Relaxed surfaces of SiHgCa (F-43m)

Miller indices refer to the conventional cell with roughly a = 6.6 Å. A slab's termination, or an adsorbate's site, needn't be the most stable one. Unless it was free, the lattice is the bulk crystal's, which may come from another functional.

A (111) slab (4 Ca, 4 Hg and 4 Si atoms), relaxed in r2SCAN+rVV10 with the first 6 atoms held:
12
Lattice="4.6623 0 0 -2.3312 4.0377 0 0 0 28.3437" pbc="T T F"
Hg 0 2.692 11.317
Si 2.331 1.346 12.268
Ca 0 0 13.22
Hg 2.331 1.346 15.124
Si 0 0 16.075
Ca 0 2.692 17.027
Hg 0 0 7.94
Si 0 2.692 8.278
Ca 2.331 1.346 9.43
Hg 0 0 18.909
Si 0 2.692 19.915
Ca 2.331 1.346 20.831

A (110) slab (7 Ca, 7 Hg and 7 Si atoms), relaxed in r2SCAN+rVV10:
21
Lattice="4.6623 0 0 0 6.5935 0 0 0 29.007" pbc="T T F"
Ca 0 3.229 7.244
Si 2.331 4.991 7.452
Hg 0 6.241 7.93
Si 0 1.749 9.725
Hg 2.331 3.394 9.711
Ca 2.331 0.106 9.926
Ca 0 3.295 12.11
Si 2.331 4.957 12.19
Hg 0 6.566 12.235
Ca 2.331 0.07 14.503
Si 0 1.718 14.503
Hg 2.331 3.361 14.503
Si 2.331 4.957 16.817
Hg 0 6.566 16.772
Ca 0 3.295 16.897
Ca 2.331 0.106 19.081
Si 0 1.749 19.282
Hg 2.331 3.394 19.296
Hg 0 6.241 21.076
Si 2.331 4.991 21.555
Ca 0 3.229 21.763

A (331) slab (10 Ca, 10 Hg and 10 Si atoms), relaxed in r2SCAN+rVV10 with the first 12 atoms held:
30
Lattice="4.6623 0 0 2.3312 10.1613 0 0 0 29.3902" pbc="T T F"
Hg 4.662 1.07 12.048
Si 4.662 9.626 12.426
Ca 2.331 8.022 12.804
Hg 2.331 4.813 13.561
Si 4.662 3.209 13.939
Ca 2.331 1.604 14.317
Hg 4.662 8.557 15.073
Si 2.331 6.952 15.451
Ca 4.662 5.348 15.83
Hg 4.662 2.139 16.586
Si 2.331 0.535 16.964
Ca 2.331 9.092 17.342
Si 4.662 8.503 7.834
Ca 2.331 6.768 8.043
Hg 2.331 9.857 8.016
Si 4.662 2.219 9.24
Hg 2.331 3.56 9.431
Ca 2.331 0.537 9.806
Hg 4.662 7.508 10.397
Si 2.331 5.933 10.837
Ca 4.662 4.336 11.321
Hg 2.331 5.94 18.157
Si 4.662 4.368 18.525
Ca 2.331 2.722 18.772
Hg 4.662 9.682 19.635
Si 2.331 8.029 20.028
Ca 4.662 6.435 20.522
Hg 4.662 2.765 20.792
Si 2.331 1.634 21.544
Ca 2.331 10.112 21.981
